Relaxed structures from a DFT study of interstitial S at the 1/2⟨110⟩ edge dislocation in Cu (Fm-3m)

They can include metastable forms and reference structures, such as a clean host or a free molecule. Learned potentials proposed many of the starting structures, and made any amorphous part.

The host after the guest has left (Cu744), relaxed in PBEsol with the first 508 atoms held:
744
Lattice="39.2928 0 0 0.0652 24.6673 2.1821 0 0 8.7284" pbc="T T T"
Cu 5.089 1.185 0.643
Cu 7.713 1.241 0.63
Cu 12.999 1.242 0.629
Cu 15.63 1.194 0.639
Cu 10.354 1.254 0.627
Cu 18.799 7.198 0.646
Cu 20.872 0.974 0.684
Cu 39.145 0.963 0.687
Cu 2.47 1.083 0.664
Cu 18.251 1.096 0.66
Cu 4.413 7.314 0.707
Cu 16.393 7.328 0.745
Cu 6.801 7.376 0.841
Cu 14.007 7.36 0.882
Cu 9.194 7.347 0.952
Cu 11.606 7.337 0.968
Cu 11.69 3.262 1.247
Cu 1.09 3.043 1.344
Cu 19.637 3.057 1.338
Cu 3.714 3.163 1.313
Cu 6.355 3.248 1.277
Cu 14.358 3.248 1.267
Cu 17.007 3.177 1.303
Cu 9.016 3.266 1.251
Cu 25.071 9.005 1.345
Cu 27.552 8.967 1.328
Cu 30.038 8.955 1.322
Cu 32.524 8.962 1.328
Cu 35.009 8.998 1.342
Cu 22.25 2.94 1.364
Cu 37.776 2.931 1.367
Cu 22.6 9.085 1.366
Cu 37.483 9.075 1.36
Cu 0.648 9.191 1.385
Cu 20.147 9.207 1.397
Cu 3.089 9.328 1.43
Cu 17.708 9.346 1.448
Cu 5.526 9.432 1.498
Cu 15.269 9.433 1.52
Cu 0.508 15.44 1.487
Cu 20.303 15.45 1.482
Cu 2.964 15.559 1.514
Cu 5.437 15.64 1.531
Cu 15.375 15.643 1.532
Cu 17.848 15.568 1.511
Cu 7.921 15.679 1.546
Cu 12.893 15.679 1.548
Cu 10.399 9.442 1.607
Cu 12.832 9.444 1.587
Cu 7.966 9.455 1.571
Cu 10.407 15.689 1.554
Cu 10.356 5.27 1.825
Cu 13.034 5.269 1.841
Cu 4.961 5.233 1.935
Cu 15.742 5.24 1.909
Cu 7.671 5.276 1.856
Cu 21.044 5.02 2.031
Cu 38.989 5.01 2.039
Cu 2.3 5.124 2.001
Cu 18.425 5.138 1.986
Cu 28.745 4.833 2.072
Cu 31.298 4.831 2.073
Cu 23.625 4.925 2.056
Cu 26.189 4.862 2.068
Cu 33.853 4.858 2.071
Cu 36.414 4.918 2.061
Cu 23.883 11.112 2.106
Cu 21.429 11.22 2.137
Cu 38.665 11.208 2.132
Cu 1.818 11.341 2.164
Cu 18.982 11.357 2.171
Cu 4.266 11.46 2.203
Cu 6.72 11.522 2.248
Cu 16.533 11.468 2.212
Cu 1.288 23.669 2.191
Cu 19.561 23.681 2.189
Cu 3.9 23.779 2.171
Cu 16.947 23.789 2.17
Cu 6.506 23.856 2.16
Cu 9.114 23.892 2.158
Cu 11.727 23.894 2.159
Cu 14.338 23.862 2.16
Cu 9.175 11.532 2.286
Cu 11.625 11.528 2.291
Cu 14.078 11.518 2.26
Cu 1.626 17.575 2.27
Cu 19.193 17.585 2.266
Cu 4.123 17.67 2.273
Cu 6.636 17.729 2.274
Cu 14.188 17.732 2.275
Cu 16.699 17.677 2.273
Cu 9.154 17.755 2.276
Cu 11.671 17.755 2.277
Cu 3.779 1.138 2.835
Cu 6.399 1.22 2.817
Cu 14.316 1.224 2.814
Cu 16.941 1.15 2.831
Cu 9.031 1.251 2.81
Cu 11.678 1.251 2.809
Cu 24.998 6.94 2.784
Cu 27.512 6.899 2.781
Cu 30.03 6.886 2.78
Cu 32.547 6.896 2.782
Cu 35.064 6.934 2.784
Cu 22.495 7.017 2.787
Cu 37.572 7.008 2.784
Cu 0.765 7.115 2.794
Cu 20.02 7.13 2.805
Cu 3.209 7.248 2.841
Cu 22.18 0.915 2.877
Cu 37.838 0.906 2.879
Cu 1.16 1.023 2.858
Cu 19.562 1.036 2.854
Cu 17.591 7.269 2.869
Cu 0.561 13.357 2.907
Cu 20.244 13.369 2.907
Cu 3.01 13.484 2.937
Cu 17.794 13.494 2.938
Cu 5.608 7.36 2.953
Cu 15.2 7.36 2.996
Cu 5.47 13.57 2.965
Cu 7.936 13.607 2.993
Cu 10.403 13.612 3.007
Cu 12.869 13.604 2.997
Cu 15.334 13.572 2.97
Cu 2.738 19.674 3.008
Cu 18.099 19.684 3.009
Cu 5.306 19.753 2.991
Cu 7.864 19.8 2.985
Cu 10.417 19.815 2.985
Cu 12.971 19.803 2.987
Cu 15.529 19.76 2.993
Cu 12.81 7.347 3.118
Cu 7.995 7.365 3.088
Cu 10.399 7.336 3.155
Cu 7.683 3.263 3.444
Cu 10.353 3.264 3.428
Cu 13.026 3.259 3.437
Cu 20.946 2.996 3.534
Cu 39.077 2.984 3.539
Cu 2.4 3.104 3.512
Cu 18.324 3.12 3.504
Cu 5.032 3.214 3.477
Cu 15.685 3.222 3.467
Cu 23.833 9.04 3.537
Cu 26.311 8.982 3.518
Cu 28.795 8.958 3.506
Cu 31.281 8.956 3.506
Cu 33.767 8.975 3.517
Cu 36.248 9.031 3.533
Cu 23.549 2.892 3.555
Cu 36.479 2.884 3.558
Cu 21.371 9.142 3.562
Cu 38.715 9.129 3.553
Cu 1.87 9.259 3.587
Cu 18.926 9.278 3.602
Cu 4.307 9.389 3.643
Cu 14.05 9.445 3.74
Cu 16.489 9.4 3.664
Cu 6.747 9.452 3.719
Cu 1.733 15.503 3.684
Cu 19.077 15.513 3.68
Cu 4.199 15.605 3.705
Cu 16.613 15.611 3.704
Cu 6.678 15.664 3.721
Cu 9.164 15.687 3.733
Cu 11.65 15.686 3.735
Cu 14.135 15.665 3.723
Cu 1.356 21.648 3.703
Cu 19.487 21.659 3.703
Cu 3.956 21.751 3.683
Cu 6.545 21.821 3.673
Cu 14.296 21.827 3.674
Cu 16.885 21.76 3.683
Cu 9.128 21.856 3.671
Cu 11.711 21.858 3.672
Cu 9.183 9.448 3.778
Cu 11.615 9.441 3.786
Cu 9.018 5.274 4.016
Cu 11.693 5.269 4.009
Cu 17.093 5.196 4.133
Cu 6.315 5.265 4.074
Cu 14.385 5.262 4.051
Cu 24.909 4.889 4.246
Cu 35.132 4.884 4.25
Cu 22.338 4.968 4.228
Cu 37.699 4.961 4.234
Cu 0.993 5.065 4.204
Cu 19.741 5.077 4.194
Cu 3.622 5.183 4.154
Cu 27.468 4.844 4.253
Cu 30.021 4.828 4.255
Cu 32.575 4.841 4.255
Cu 37.438 11.149 4.3
Cu 22.654 11.16 4.304
Cu 0.595 11.273 4.329
Cu 20.205 11.288 4.336
Cu 5.203 23.822 4.347
Cu 15.642 23.831 4.346
Cu 7.809 23.879 4.34
Cu 10.42 23.897 4.341
Cu 13.033 23.882 4.341
Cu 3.041 11.406 4.365
Cu 17.758 11.419 4.373
Cu 5.492 11.499 4.407
Cu 15.305 11.501 4.418
Cu 20.87 23.62 4.383
Cu 39.272 23.609 4.384
Cu 2.595 23.727 4.363
Cu 18.253 23.739 4.361
Cu 7.948 11.531 4.452
Cu 10.4 11.53 4.475
Cu 12.851 11.526 4.461
Cu 2.872 17.626 4.455
Cu 17.949 17.636 4.453
Cu 5.379 17.704 4.455
Cu 7.895 17.745 4.457
Cu 12.93 17.747 4.459
Cu 15.445 17.709 4.456
Cu 10.413 17.758 4.459
Cu 20.872 0.974 5.048
Cu 2.47 1.083 5.029
Cu 18.251 1.096 5.024
Cu 5.089 1.185 5.007
Cu 7.713 1.241 4.994
Cu 12.999 1.242 4.993
Cu 15.63 1.194 5.003
Cu 10.354 1.254 4.991
Cu 26.254 6.915 4.964
Cu 28.771 6.889 4.962
Cu 31.288 6.888 4.963
Cu 33.806 6.911 4.966
Cu 23.744 6.974 4.967
Cu 36.32 6.966 4.966
Cu 21.253 7.069 4.975
Cu 38.819 7.058 4.969
Cu 1.993 7.179 4.992
Cu 18.799 7.198 5.011
Cu 39.145 0.963 5.051
Cu 4.413 7.314 5.071
Cu 16.393 7.328 5.109
Cu 21.467 13.3 5.072
Cu 38.631 13.289 5.072
Cu 1.784 13.423 5.105
Cu 19.02 13.436 5.105
Cu 4.239 13.533 5.133
Cu 16.565 13.54 5.136
Cu 6.801 7.376 5.206
Cu 14.007 7.36 5.246
Cu 6.703 13.594 5.162
Cu 9.17 13.612 5.185
Cu 11.636 13.61 5.187
Cu 14.101 13.593 5.167
Cu 1.447 19.623 5.204
Cu 19.391 19.634 5.205
Cu 4.023 19.717 5.18
Cu 16.812 19.727 5.182
Cu 6.586 19.781 5.169
Cu 9.141 19.811 5.166
Cu 11.694 19.812 5.167
Cu 14.249 19.785 5.171
Cu 9.194 7.347 5.316
Cu 11.606 7.337 5.332
Cu 6.355 3.248 5.641
Cu 14.358 3.248 5.632
Cu 9.016 3.266 5.615
Cu 11.69 3.262 5.612
Cu 22.25 2.94 5.728
Cu 37.776 2.931 5.731
Cu 1.09 3.043 5.708
Cu 19.637 3.057 5.702
Cu 3.714 3.163 5.677
Cu 17.007 3.177 5.668
Cu 25.071 9.005 5.709
Cu 27.552 8.967 5.693
Cu 30.038 8.955 5.686
Cu 32.524 8.962 5.692
Cu 35.009 8.998 5.707
Cu 22.6 9.085 5.73
Cu 37.483 9.075 5.724
Cu 0.648 9.191 5.75
Cu 20.147 9.207 5.761
Cu 3.089 9.328 5.794
Cu 17.708 9.346 5.812
Cu 20.303 15.45 5.846
Cu 5.526 9.432 5.862
Cu 15.269 9.433 5.884
Cu 7.966 9.455 5.936
Cu 0.508 15.44 5.851
Cu 2.964 15.559 5.878
Cu 5.437 15.64 5.896
Cu 15.375 15.643 5.896
Cu 17.848 15.568 5.875
Cu 7.921 15.679 5.91
Cu 10.407 15.689 5.918
Cu 12.893 15.679 5.912
Cu 2.658 21.703 5.874
Cu 18.184 21.713 5.874
Cu 5.251 21.791 5.859
Cu 7.837 21.843 5.854
Cu 13.003 21.847 5.855
Cu 15.589 21.798 5.86
Cu 10.42 21.861 5.854
Cu 10.399 9.442 5.971
Cu 12.832 9.444 5.951
Cu 7.671 5.276 6.22
Cu 10.356 5.27 6.189
Cu 13.034 5.268 6.205
Cu 18.425 5.138 6.35
Cu 4.961 5.233 6.299
Cu 15.742 5.24 6.273
Cu 28.745 4.833 6.436
Cu 31.298 4.831 6.437
Cu 23.625 4.925 6.421
Cu 26.189 4.862 6.432
Cu 33.853 4.858 6.435
Cu 36.414 4.918 6.425
Cu 21.044 5.02 6.395
Cu 38.989 5.01 6.403
Cu 2.3 5.124 6.365
Cu 23.883 11.112 6.471
Cu 21.429 11.22 6.501
Cu 38.665 11.208 6.496
Cu 1.818 11.341 6.528
Cu 18.982 11.357 6.535
Cu 3.9 23.779 6.536
Cu 16.947 23.789 6.534
Cu 6.506 23.856 6.524
Cu 9.114 23.892 6.523
Cu 11.727 23.894 6.523
Cu 14.338 23.862 6.525
Cu 4.266 11.46 6.567
Cu 6.72 11.522 6.612
Cu 9.175 11.532 6.65
Cu 14.078 11.518 6.624
Cu 16.533 11.468 6.577
Cu 1.626 17.575 6.634
Cu 19.193 17.585 6.631
Cu 4.123 17.67 6.637
Cu 6.636 17.729 6.638
Cu 14.188 17.732 6.639
Cu 16.699 17.677 6.637
Cu 9.154 17.755 6.641
Cu 11.671 17.755 6.642
Cu 1.288 23.669 6.555
Cu 19.561 23.681 6.553
Cu 11.625 11.528 6.655
Cu 24.998 6.94 7.148
Cu 27.512 6.899 7.145
Cu 30.03 6.886 7.144
Cu 32.547 6.896 7.146
Cu 35.064 6.934 7.148
Cu 37.572 7.008 7.148
Cu 22.18 0.915 7.241
Cu 37.838 0.906 7.243
Cu 1.16 1.023 7.222
Cu 19.562 1.036 7.218
Cu 3.779 1.138 7.199
Cu 6.399 1.22 7.181
Cu 14.316 1.224 7.178
Cu 16.941 1.15 7.195
Cu 9.031 1.251 7.173
Cu 11.678 1.251 7.173
Cu 22.495 7.017 7.151
Cu 0.765 7.115 7.157
Cu 20.02 7.13 7.168
Cu 3.209 7.248 7.204
Cu 17.591 7.269 7.233
Cu 5.608 7.36 7.316
Cu 0.561 13.357 7.271
Cu 20.244 13.369 7.271
Cu 3.01 13.484 7.302
Cu 17.794 13.494 7.303
Cu 5.47 13.57 7.33
Cu 15.334 13.572 7.334
Cu 7.864 19.8 7.349
Cu 10.417 19.815 7.349
Cu 15.2 7.36 7.36
Cu 7.936 13.607 7.357
Cu 10.403 13.612 7.371
Cu 12.869 13.604 7.362
Cu 2.738 19.674 7.372
Cu 18.099 19.684 7.374
Cu 5.306 19.753 7.355
Cu 12.971 19.803 7.351
Cu 15.529 19.76 7.357
Cu 10.399 7.336 7.519
Cu 12.809 7.347 7.482
Cu 7.995 7.365 7.452
Cu 5.032 3.214 7.841
Cu 15.685 3.222 7.83
Cu 7.683 3.263 7.808
Cu 10.353 3.264 7.792
Cu 13.026 3.259 7.801
Cu 23.549 2.892 7.919
Cu 36.479 2.884 7.921
Cu 20.946 2.996 7.898
Cu 39.077 2.984 7.902
Cu 2.4 3.104 7.875
Cu 18.324 3.12 7.868
Cu 23.833 9.04 7.901
Cu 26.311 8.982 7.882
Cu 28.795 8.958 7.869
Cu 31.281 8.956 7.869
Cu 33.767 8.975 7.881
Cu 36.248 9.031 7.896
Cu 21.371 9.142 7.926
Cu 38.715 9.129 7.917
Cu 1.87 9.259 7.951
Cu 18.926 9.278 7.965
Cu 4.307 9.389 8.007
Cu 16.489 9.4 8.028
Cu 1.733 15.503 8.049
Cu 19.077 15.513 8.045
Cu 3.956 21.751 8.048
Cu 6.545 21.821 8.037
Cu 14.296 21.827 8.038
Cu 16.885 21.76 8.048
Cu 9.128 21.856 8.036
Cu 11.711 21.858 8.036
Cu 9.183 9.448 8.142
Cu 14.05 9.445 8.104
Cu 6.747 9.452 8.083
Cu 4.199 15.605 8.07
Cu 16.613 15.611 8.069
Cu 6.678 15.664 8.086
Cu 9.164 15.687 8.098
Cu 11.65 15.686 8.099
Cu 14.135 15.665 8.088
Cu 1.356 21.648 8.067
Cu 19.487 21.659 8.067
Cu 11.615 9.441 8.15
Cu 6.315 5.265 8.438
Cu 9.018 5.274 8.38
Cu 11.693 5.269 8.373
Cu 14.385 5.262 8.414
Cu 3.622 5.183 8.518
Cu 17.093 5.196 8.497
Cu 27.468 4.844 8.616
Cu 30.021 4.828 8.618
Cu 32.575 4.841 8.619
Cu 24.909 4.889 8.609
Cu 35.132 4.884 8.613
Cu 22.338 4.968 8.592
Cu 37.699 4.961 8.597
Cu 0.993 5.065 8.568
Cu 19.741 5.077 8.558
Cu 37.438 11.149 8.663
Cu 22.654 11.16 8.668
Cu 0.595 11.273 8.693
Cu 20.205 11.288 8.699
Cu 3.041 11.406 8.729
Cu 17.758 11.419 8.737
Cu 20.87 23.62 8.748
Cu 39.272 23.609 8.749
Cu 2.595 23.727 8.727
Cu 18.253 23.739 8.725
Cu 5.203 23.822 8.711
Cu 15.642 23.831 8.711
Cu 7.809 23.879 8.705
Cu 10.42 23.897 8.706
Cu 13.033 23.882 8.706
Cu 5.492 11.499 8.771
Cu 7.948 11.531 8.816
Cu 10.4 11.53 8.839
Cu 12.851 11.526 8.825
Cu 15.305 11.501 8.782
Cu 2.872 17.626 8.82
Cu 17.949 17.636 8.818
Cu 5.379 17.704 8.82
Cu 7.895 17.745 8.822
Cu 12.93 17.747 8.823
Cu 15.445 17.709 8.821
Cu 10.413 17.758 8.824
Cu 26.254 6.915 9.328
Cu 28.771 6.889 9.326
Cu 31.288 6.888 9.327
Cu 33.806 6.911 9.329
Cu 23.744 6.974 9.331
Cu 36.32 6.966 9.33
Cu 21.253 7.069 9.338
Cu 38.819 7.058 9.332
Cu 1.993 7.179 9.356
Cu 21.467 13.3 9.436
Cu 38.631 13.289 9.437
Cu 1.784 13.423 9.47
Cu 19.02 13.436 9.47
Cu 4.239 13.533 9.498
Cu 16.565 13.54 9.501
Cu 6.703 13.594 9.527
Cu 9.17 13.612 9.549
Cu 14.101 13.593 9.532
Cu 4.023 19.717 9.545
Cu 16.812 19.727 9.546
Cu 6.586 19.781 9.534
Cu 9.141 19.811 9.531
Cu 11.694 19.812 9.532
Cu 14.249 19.785 9.536
Cu 11.636 13.61 9.552
Cu 1.447 19.623 9.568
Cu 19.391 19.634 9.57
Cu 2.658 21.703 10.239
Cu 18.184 21.713 10.239
Cu 5.251 21.791 10.224
Cu 7.837 21.843 10.218
Cu 13.003 21.847 10.22
Cu 15.589 21.798 10.224
Cu 10.42 21.861 10.219
Cu 26.095 0.787 0.712
Cu 28.706 0.752 0.713
Cu 31.319 0.75 0.713
Cu 33.928 0.782 0.714
Cu 23.487 0.863 0.703
Cu 36.533 0.855 0.705
Cu 27.433 2.8 1.383
Cu 30.016 2.783 1.384
Cu 32.599 2.797 1.385
Cu 35.184 2.846 1.381
Cu 24.846 2.852 1.379
Cu 25.18 15.216 1.358
Cu 34.923 15.206 1.366
Cu 22.742 15.311 1.431
Cu 37.361 15.303 1.438
Cu 28.846 17.307 1.904
Cu 31.258 17.3 1.91
Cu 26.448 17.282 1.999
Cu 33.654 17.269 2.014
Cu 28.811 11.035 2.051
Cu 31.277 11.032 2.051
Cu 33.744 11.047 2.073
Cu 26.346 11.054 2.074
Cu 36.209 11.102 2.103
Cu 24.061 17.326 2.139
Cu 36.041 17.319 2.154
Cu 21.651 17.459 2.233
Cu 38.456 17.452 2.241
Cu 27.431 23.405 2.242
Cu 30.076 23.391 2.244
Cu 32.718 23.401 2.242
Cu 24.802 23.458 2.232
Cu 35.344 23.451 2.232
Cu 37.963 23.55 2.212
Cu 22.181 23.559 2.212
Cu 25.142 13.148 2.823
Cu 27.597 13.12 2.778
Cu 30.048 13.115 2.76
Cu 32.5 13.113 2.78
Cu 34.956 13.139 2.825
Cu 30.013 0.747 2.895
Cu 24.791 0.82 2.891
Cu 27.4 0.765 2.895
Cu 32.624 0.761 2.896
Cu 35.23 0.814 2.893
Cu 22.69 13.236 2.87
Cu 37.408 13.226 2.87
Cu 0.149 19.568 3.038
Cu 20.692 19.578 3.041
Cu 23.333 19.458 3.095
Cu 36.808 19.451 3.088
Cu 26.037 19.384 3.176
Cu 28.737 19.376 3.222
Cu 31.406 19.371 3.219
Cu 34.109 19.375 3.167
Cu 28.835 15.203 3.449
Cu 26.4 15.201 3.501
Cu 31.267 15.198 3.452
Cu 33.703 15.19 3.508
Cu 26.14 2.821 3.564
Cu 28.724 2.787 3.566
Cu 31.308 2.786 3.567
Cu 33.891 2.817 3.566
Cu 36.143 15.245 3.586
Cu 23.96 15.253 3.579
Cu 21.523 15.38 3.642
Cu 38.58 15.371 3.647
Cu 22.107 21.536 3.731
Cu 38.032 21.528 3.729
Cu 24.744 21.429 3.765
Cu 27.401 21.387 3.795
Cu 30.074 21.383 3.805
Cu 32.746 21.38 3.792
Cu 35.399 21.422 3.762
Cu 27.644 17.295 4.122
Cu 30.052 17.308 4.076
Cu 32.459 17.283 4.134
Cu 27.578 11.041 4.242
Cu 30.044 11.032 4.23
Cu 32.511 11.036 4.242
Cu 25.113 11.077 4.272
Cu 34.977 11.068 4.27
Cu 25.255 17.288 4.252
Cu 34.846 17.278 4.268
Cu 22.862 17.388 4.377
Cu 37.243 17.383 4.388
Cu 0.389 17.517 4.443
Cu 20.428 17.526 4.437
Cu 26.115 23.426 4.42
Cu 28.752 23.395 4.425
Cu 31.399 23.392 4.425
Cu 34.033 23.419 4.42
Cu 23.492 23.503 4.405
Cu 36.653 23.496 4.405
Cu 28.823 13.117 4.946
Cu 31.274 13.113 4.947
Cu 26.37 13.128 4.981
Cu 33.728 13.12 4.983
Cu 23.915 13.184 5.03
Cu 36.183 13.175 5.031
Cu 31.319 0.75 5.078
Cu 26.095 0.787 5.076
Cu 28.706 0.752 5.077
Cu 33.928 0.782 5.078
Cu 23.486 0.863 5.067
Cu 36.533 0.855 5.069
Cu 22.005 19.517 5.246
Cu 38.132 19.508 5.242
Cu 24.68 19.411 5.317
Cu 35.465 19.403 5.308
Cu 27.39 19.376 5.388
Cu 30.071 19.375 5.408
Cu 32.755 19.368 5.382
Cu 30.051 15.204 5.625
Cu 27.433 2.8 5.747
Cu 30.016 2.783 5.748
Cu 32.599 2.797 5.749
Cu 35.184 2.846 5.745
Cu 24.845 2.852 5.743
Cu 25.18 15.216 5.723
Cu 27.618 15.2 5.651
Cu 32.484 15.191 5.656
Cu 34.923 15.207 5.73
Cu 22.742 15.311 5.796
Cu 37.361 15.303 5.802
Cu 23.424 21.477 5.93
Cu 36.717 21.47 5.927
Cu 20.795 21.599 5.898
Cu 39.343 21.589 5.897
Cu 26.07 21.4 5.964
Cu 28.736 21.383 5.984
Cu 31.412 21.379 5.983
Cu 34.075 21.392 5.961
Cu 28.846 17.307 6.268
Cu 31.258 17.3 6.274
Cu 28.811 11.035 6.415
Cu 31.277 11.032 6.415
Cu 33.744 11.047 6.438
Cu 26.345 11.055 6.438
Cu 26.448 17.283 6.363
Cu 33.654 17.269 6.379
Cu 36.209 11.102 6.467
Cu 24.061 17.326 6.503
Cu 36.041 17.319 6.518
Cu 21.651 17.459 6.597
Cu 38.456 17.452 6.605
Cu 27.431 23.405 6.606
Cu 30.076 23.391 6.607
Cu 32.718 23.401 6.606
Cu 24.802 23.458 6.596
Cu 35.344 23.451 6.596
Cu 37.963 23.55 6.577
Cu 22.181 23.559 6.576
Cu 27.597 13.12 7.142
Cu 30.048 13.115 7.124
Cu 32.5 13.113 7.144
Cu 25.143 13.149 7.187
Cu 34.956 13.139 7.19
Cu 22.69 13.236 7.234
Cu 37.408 13.226 7.235
Cu 30.013 0.747 7.259
Cu 24.791 0.82 7.255
Cu 27.4 0.765 7.259
Cu 32.624 0.761 7.261
Cu 35.23 0.814 7.257
Cu 0.148 19.568 7.402
Cu 20.692 19.578 7.405
Cu 26.037 19.385 7.54
Cu 34.109 19.376 7.531
Cu 23.333 19.458 7.46
Cu 36.807 19.451 7.453
Cu 28.734 19.376 7.585
Cu 31.409 19.371 7.582
Cu 28.835 15.203 7.813
Cu 31.267 15.198 7.816
Cu 26.14 2.821 7.928
Cu 28.724 2.787 7.93
Cu 31.308 2.786 7.931
Cu 33.891 2.817 7.93
Cu 26.4 15.201 7.865
Cu 33.703 15.19 7.872
Cu 23.96 15.253 7.944
Cu 36.143 15.245 7.951
Cu 21.523 15.38 8.006
Cu 38.58 15.371 8.012
Cu 24.744 21.429 8.13
Cu 35.399 21.422 8.127
Cu 22.107 21.536 8.095
Cu 38.032 21.528 8.093
Cu 27.401 21.387 8.159
Cu 30.074 21.381 8.168
Cu 32.746 21.38 8.156
Cu 30.052 17.309 8.439
Cu 27.644 17.295 8.487
Cu 32.459 17.283 8.498
Cu 27.578 11.041 8.606
Cu 30.044 11.032 8.594
Cu 32.511 11.036 8.607
Cu 25.113 11.077 8.636
Cu 34.977 11.068 8.634
Cu 25.255 17.288 8.616
Cu 34.846 17.278 8.632
Cu 22.862 17.388 8.741
Cu 37.243 17.383 8.753
Cu 0.389 17.517 8.807
Cu 20.428 17.526 8.801
Cu 26.115 23.426 8.785
Cu 28.752 23.395 8.789
Cu 31.399 23.392 8.789
Cu 34.033 23.419 8.784
Cu 23.492 23.503 8.769
Cu 36.653 23.496 8.769
Cu 26.37 13.128 9.345
Cu 28.823 13.116 9.31
Cu 31.274 13.113 9.311
Cu 33.728 13.119 9.348
Cu 23.915 13.184 9.394
Cu 36.183 13.175 9.395
Cu 22.005 19.517 9.61
Cu 38.132 19.508 9.606
Cu 24.68 19.411 9.682
Cu 32.754 19.368 9.746
Cu 35.465 19.403 9.672
Cu 27.39 19.376 9.752
Cu 30.071 19.375 9.77
Cu 27.618 15.2 10.015
Cu 30.051 15.203 9.989
Cu 32.484 15.19 10.02
Cu 26.07 21.399 10.328
Cu 28.737 21.384 10.348
Cu 31.411 21.379 10.347
Cu 34.075 21.392 10.325
Cu 23.424 21.477 10.294
Cu 36.718 21.47 10.292
Cu 20.795 21.599 10.262
Cu 39.343 21.589 10.262
